Relaxed structures: P-31c Ti6O(0001) on Fm-3m Au(111)

1 cell of Ti6O(0001) on 3 of Au(111), with [11-20] along [1-21]; the film is strained by −1.2% and −1.2% in the plane and +0.7% along its normal. The learned potential PET-MAD placed the film on the substrate, for up to three pairs of terminations. DFT then relaxed up to 6 Å on each side of the interface, with the rest of the substrate held and the rest of the film rigid, and the same atoms of each slab alone.

The interface (15 Au, 3 O and 18 Ti atoms), relaxed in r2SCAN+rVV10:
36
Lattice="0 5.0357 0 -4.361 -2.5178 0 0 0 38.4" pbc="T T F"
Au -4.359 -0.842 6.949
Au -2.906 1.676 6.949
Au -1.452 4.194 6.949
Au -2.907 -0.004 9.377
Au -1.454 2.514 9.377
Au 0 5.032 9.377
Au -2.907 -1.679 11.748
Au -1.454 0.839 11.748
Au 0 3.357 11.748
Au -4.351 -0.847 14.119
Au -2.898 1.672 14.12
Au -1.444 4.189 14.12
Au -2.91 -0.003 16.543
Au -0.002 -0.001 16.542
Au -1.456 2.515 16.542
Ti -2.922 -1.681 18.736
Ti -1.464 0.847 18.738
Ti -0.02 3.364 18.739
Ti -4.357 -0.828 20.96
Ti -1.482 -0.829 20.958
Ti -2.919 1.667 20.962
O -2.917 0.002 22.209
Ti -2.91 -1.662 23.455
Ti -4.358 0.828 23.456
Ti -1.476 0.837 23.453
Ti -1.45 -0.836 25.713
Ti -2.927 1.689 25.713
Ti -0.014 1.665 25.715
O -0.011 0.001 26.956
Ti -2.927 -1.686 28.179
Ti -1.452 0.829 28.179
Ti -0.011 3.371 28.181
Ti -4.333 -0.814 30.413
Ti -1.508 -0.816 30.416
Ti -2.915 1.636 30.419
O -2.92 0 31.433

The strained slab of P-31c Ti6O(0001) alone (3 O and 18 Ti atoms), relaxed in r2SCAN+rVV10:
21
Lattice="0 5.0357 0 -4.361 -2.5178 0 0 0 25.92" pbc="T T F"
Ti -1.455 0.84 6.631
Ti -2.916 3.336 6.621
Ti -0.023 3.361 6.621
Ti -4.344 -0.832 8.805
Ti -1.484 -0.837 8.809
Ti -2.917 1.651 8.81
O -2.913 -0.005 10.068
Ti -2.908 -1.671 11.31
Ti -4.354 0.821 11.312
Ti -1.472 0.829 11.31
Ti -2.925 1.681 13.568
Ti -0.013 1.657 13.57
Ti -1.448 4.192 13.568
O -0.009 5.028 14.811
Ti -1.451 0.822 16.034
Ti -2.925 3.341 16.034
Ti -0.01 3.363 16.036
Ti -4.332 -0.822 18.269
Ti -1.507 -0.824 18.272
Ti -2.914 1.628 18.274
O -2.918 -0.008 19.288
